Relaxed surfaces of Co8ZnTi3Si4 (Pm-3m)

Miller indices refer to the conventional cell with roughly a = 5.7 Å. A slab's termination, or an adsorbate's site, needn't be the most stable one. Unless it was free, the lattice is the bulk crystal's, which may come from another functional.

A (110) slab (24 Co, 12 Si, 9 Ti and 3 Zn atoms, net moment 17.1 μB), relaxed in r2SCAN with the first 16 atoms held:
48
Lattice="5.6778 0 0 0 8.0296 0 0 0 24.7523" pbc="T T F"
Co 1.43 0 11.395
Co 4.247 0 11.395
Si 0 2.007 11.38
Ti 2.839 2.007 11.38
Co 1.43 4.015 11.365
Co 4.247 4.015 11.365
Si 0 6.022 11.38
Ti 2.839 6.022 11.38
Ti 0 0 13.387
Si 2.839 0 13.387
Co 1.43 1.992 13.387
Co 4.247 1.992 13.387
Zn 0 4.015 13.387
Si 2.839 4.015 13.387
Co 1.43 6.037 13.387
Co 4.247 6.037 13.387
Ti 2.839 1.937 7.263
Ti 2.839 6.092 7.263
Si 0 2.022 7.363
Si 0 6.007 7.363
Co 1.3 0 7.524
Co 4.378 0 7.524
Co 1.357 4.015 7.451
Co 4.32 4.015 7.451
Si 2.839 0 9.332
Co 1.462 2.011 9.339
Co 4.216 2.011 9.339
Si 2.839 4.015 9.31
Co 1.462 6.019 9.339
Co 4.216 6.019 9.339
Ti 0 4.015 9.379
Zn 0 0 9.498
Co 1.409 0 15.356
Co 4.269 0 15.356
Si 0 1.99 15.449
Ti 2.839 2.017 15.39
Co 1.385 4.015 15.442
Co 4.292 4.015 15.442
Si 0 6.04 15.449
Ti 2.839 6.012 15.39
Si 2.839 0 17.281
Co 1.465 1.994 17.338
Co 4.212 1.994 17.338
Co 1.465 6.035 17.338
Co 4.212 6.035 17.338
Si 2.839 4.015 17.368
Ti 0 4.015 17.487
Zn 0 0 17.607

A (211) slab (40 Co, 20 Si, 15 Ti and 5 Zn atoms, net moment 31.1 μB), relaxed in r2SCAN with the first 24 atoms held:
80
Lattice="8.0296 0 0 0 9.8342 0 0 0 26.3074" pbc="T T F"
Co 0 0.826 11.986
Co 4.015 0.801 12.004
Ti 0 3.278 12.004
Zn 4.015 3.278 12.004
Co 0 5.73 12.021
Co 4.015 5.755 12.004
Si 0 8.195 12.004
Si 4.015 8.195 12.004
Si 2.007 1.639 13.163
Si 6.022 1.639 13.163
Co 1.992 4.104 13.171
Co 6.037 4.104 13.171
Ti 2.007 6.556 13.163
Ti 6.022 6.556 13.163
Co 2.023 9.008 13.154
Co 6.007 9.008 13.154
Zn 0 0 14.321
Ti 4.015 0 14.321
Co 0 2.477 14.321
Co 4.015 2.452 14.339
Si 0 4.917 14.321
Si 4.015 4.917 14.321
Co 0 7.357 14.321
Co 4.015 7.382 14.304
Ti 0 9.699 7.413
Co 0 2.472 7.507
Si 0 4.836 7.472
Co 0 7.275 7.647
Ti 2.092 3.33 8.461
Ti 5.938 3.33 8.461
Si 2.005 8.205 8.536
Si 6.025 8.205 8.536
Co 1.955 0.771 8.595
Co 6.074 0.771 8.595
Co 1.851 5.784 8.647
Co 6.178 5.784 8.647
Ti 4.015 6.566 9.482
Si 4.015 1.655 9.632
Co 4.015 9.056 9.617
Si 0 1.648 9.674
Co 0 4.046 9.717
Co 4.015 4.128 9.679
Co 0 9.041 9.71
Zn 0 6.59 9.888
Ti 2.024 0.019 10.846
Ti 6.006 0.019 10.846
Co 1.999 2.488 10.783
Co 6.031 2.488 10.783
Si 2.033 4.929 10.839
Si 5.997 4.929 10.839
Co 2.068 7.391 10.854
Co 5.962 7.391 10.854
Co 2.034 0.799 15.55
Co 5.995 0.799 15.55
Ti 2.032 3.262 15.481
Ti 5.997 3.262 15.481
Co 2.042 5.732 15.451
Co 5.987 5.732 15.451
Si 2.021 8.192 15.486
Si 6.009 8.192 15.486
Co 0 4.091 16.544
Ti 0 6.567 16.592
Co 4.015 9.002 16.635
Co 0 9.062 16.611
Si 0 1.649 16.658
Si 4.015 1.643 16.672
Co 4.015 4.087 16.752
Zn 4.015 6.555 16.829
Si 1.919 4.916 17.698
Si 6.111 4.916 17.698
Co 1.92 7.362 17.706
Co 6.109 7.362 17.706
Co 2.02 2.52 17.753
Co 6.01 2.52 17.753
Ti 2.068 9.82 17.876
Ti 5.962 9.82 17.876
Co 0 0.754 18.833
Co 0 5.723 18.795
Si 0 8.209 18.779
Zn 0 3.213 18.991

A (321) slab (56 Co, 28 Si, 21 Ti and 7 Zn atoms, net moment 41.8 μB), relaxed in r2SCAN with the first 48 atoms held:
112
Lattice="9.8342 0 0 3.2781 12.2654 0 0 0 26.0982" pbc="T T F"
Co 5.73 12.252 11.149
Ti 0 0 11.161
Si 4.917 0 11.161
Co 7.382 0.013 11.173
Si 1.639 6.133 11.161
Co 4.079 6.133 11.161
Zn 6.556 6.133 11.161
Co 9.033 6.133 11.161
Si 4.917 3.942 11.92
Co 7.382 3.926 11.925
Ti 9.834 3.942 11.92
Co 2.452 3.959 11.914
Co 4.104 10.078 11.902
Ti 6.556 10.075 11.92
Co 9.008 10.072 11.937
Si 11.473 10.075 11.92
Co 0.801 1.752 12.678
Zn 3.278 1.752 12.678
Co 5.755 1.752 12.678
Si 8.195 1.752 12.678
Co 2.452 7.872 12.667
Si 4.917 7.885 12.678
Co 7.382 7.898 12.69
Ti 9.834 7.885 12.678
Ti 3.278 5.695 13.437
Si 8.195 5.695 13.437
Co 10.66 5.698 13.42
Si 4.917 11.827 13.437
Co 7.382 11.811 13.443
Ti 9.834 11.827 13.437
Co 12.286 11.844 13.431
Co 5.73 5.691 13.455
Si 1.639 3.504 14.196
Co 4.104 3.518 14.207
Ti 6.556 3.504 14.196
Co 9.008 3.491 14.184
Zn 3.278 9.637 14.196
Co 5.755 9.637 14.196
Si 8.195 9.637 14.196
Co 10.635 9.637 14.196
Co 7.382 1.317 14.937
Co 9.008 7.464 14.949
Co 2.452 1.311 14.972
Si 4.917 1.314 14.955
Ti 9.834 1.314 14.955
Co 4.104 7.43 14.96
Ti 6.556 7.447 14.955
Si 11.473 7.447 14.955
Ti 3.141 10.89 7.41
Co 5.751 10.9 7.527
Si 8.11 10.893 7.483
Co 10.545 10.851 7.636
Ti 6.559 8.656 8.061
Si 11.467 8.713 8.144
Co 4.033 8.764 8.264
Co 9.046 8.823 8.263
Ti 9.793 6.548 8.783
Co 0.761 0.352 8.942
Si 8.19 0.407 8.885
Ti 3.32 0.508 8.854
Si 4.897 6.588 8.857
Co 5.774 0.249 8.975
Co 7.313 6.544 9.022
Co 2.488 6.639 8.968
Ti 3.334 4.345 9.569
Si 8.216 4.401 9.625
Si 4.909 10.501 9.641
Co 10.627 4.388 9.726
Co 5.773 4.504 9.724
Co 7.312 10.484 9.681
Co 12.293 10.496 9.66
Zn 9.84 10.446 9.824
Ti 6.565 2.226 10.224
Co 9.061 2.212 10.316
Si 1.658 2.197 10.358
Co 4.126 2.191 10.401
Co 10.621 8.238 10.404
Ti 3.275 8.314 10.43
Co 5.751 8.333 10.376
Si 8.18 8.288 10.385
Si 4.933 5.246 15.736
Co 2.456 5.26 15.7
Ti 6.545 11.408 15.694
Co 9.017 11.41 15.66
Si 11.464 11.43 15.74
Co 7.367 5.24 15.822
Co 4.074 11.393 15.752
Zn 9.842 5.204 15.891
Co 0.828 2.965 16.408
Si 8.198 3.03 16.373
Co 5.782 3.054 16.425
Co 2.498 9.22 16.44
Co 7.375 9.226 16.392
Ti 9.843 9.234 16.431
Ti 3.262 3.097 16.536
Si 4.926 9.209 16.479
Co 4.104 0.822 17.172
Si 1.643 0.88 17.195
Co 9.006 0.915 17.158
Co 5.793 7.025 17.185
Si 8.192 7.123 17.16
Co 10.63 7.113 17.161
Ti 3.272 6.95 17.257
Zn 6.55 0.963 17.447
Si 8.174 10.921 17.874
Co 5.748 11.024 17.88
Co 10.609 10.95 17.905
Ti 3.285 11.008 18.05
Co 4.014 8.796 18.608
Co 9.007 8.825 18.583
Si 11.465 8.821 18.57
Zn 6.475 8.825 18.76

A (221) slab (48 Co, 24 Si, 18 Ti and 6 Zn atoms, net moment 32.4 μB), relaxed in r2SCAN with the first 36 atoms held:
96
Lattice="8.0296 0 0 4.0148 12.0444 0 0 0 26.07" pbc="T T F"
Co 4.015 4.689 11.15
Co 8.03 4.699 11.121
Co 6.037 10.716 11.135
Co 10.022 10.716 11.135
Si 0 0 11.605
Si 4.015 0 11.605
Ti 2.007 6.022 11.605
Ti 6.022 6.022 11.605
Co 2.023 1.328 12.074
Co 6.007 1.328 12.074
Co 4.015 7.345 12.089
Co 8.03 7.355 12.06
Ti 4.015 2.677 12.551
Zn 8.03 2.677 12.551
Si 6.022 8.699 12.551
Si 10.037 8.699 12.551
Co 2.023 4.025 13.028
Co 6.007 4.025 13.028
Co 4.015 10.042 13.042
Co 8.03 10.052 13.013
Si 4.015 5.353 13.497
Si 8.03 5.353 13.497
Ti 6.022 11.375 13.497
Ti 10.037 11.375 13.497
Co 4.015 0.664 13.952
Co 8.03 0.654 13.981
Co 6.007 6.681 13.967
Co 10.052 6.681 13.967
Si 2.007 2.007 14.444
Si 6.022 2.007 14.444
Ti 4.015 8.03 14.444
Zn 8.03 8.03 14.444
Co 4.015 3.361 14.906
Co 8.03 3.351 14.935
Co 6.007 9.378 14.92
Co 10.052 9.378 14.92
Co 2.022 0.137 7.508
Co 6.008 0.137 7.508
Si 4.015 1.316 7.945
Si 8.03 1.382 7.943
Ti 5.959 7.345 7.894
Ti 10.1 7.345 7.894
Co 2.071 2.676 8.377
Co 5.959 2.676 8.377
Co 8.03 8.706 8.441
Zn 4.015 4.258 8.463
Co 4.015 8.707 8.489
Ti 8.03 4.106 8.717
Si 6.053 10.051 8.735
Si 10.007 10.051 8.735
Co 4.015 11.313 9.099
Co 8.03 11.343 9.217
Co 1.988 5.411 9.296
Co 6.041 5.411 9.296
Si 8.03 6.692 9.646
Ti 1.991 0.669 9.711
Ti 6.039 0.669 9.711
Si 4.015 6.656 9.692
Co 4.015 2.014 10.224
Co 8.03 2.073 10.179
Co 6.025 7.997 10.157
Co 10.034 7.997 10.157
Si 2.028 3.365 10.632
Si 6.001 3.365 10.632
Zn 4.015 9.401 10.741
Ti 8.03 9.356 10.674
Ti 2 4.681 15.407
Ti 6.03 4.681 15.407
Si 4.015 10.7 15.405
Si 8.03 10.689 15.415
Co 4.015 6.033 15.823
Co 8.03 6.026 15.929
Co 6.014 11.982 15.859
Co 10.045 11.982 15.859
Zn 4.015 1.343 16.181
Ti 8.03 1.369 16.327
Si 5.984 7.371 16.387
Si 10.075 7.371 16.387
Co 4.015 8.747 16.719
Co 8.03 8.646 16.763
Co 2.084 2.704 16.941
Co 5.945 2.704 16.941
Si 8.03 3.996 17.299
Si 4.015 4.096 17.277
Ti 6.065 9.958 17.376
Ti 9.994 9.958 17.376
Co 1.982 5.359 17.657
Co 6.048 5.359 17.657
Co 4.015 11.374 17.658
Co 8.03 11.505 17.669
Si 1.928 0.58 18.161
Si 6.102 0.58 18.161
Zn 4.015 6.8 18.235
Ti 8.03 6.82 18.176
Co 4.015 1.886 18.47
Co 8.03 1.923 18.494
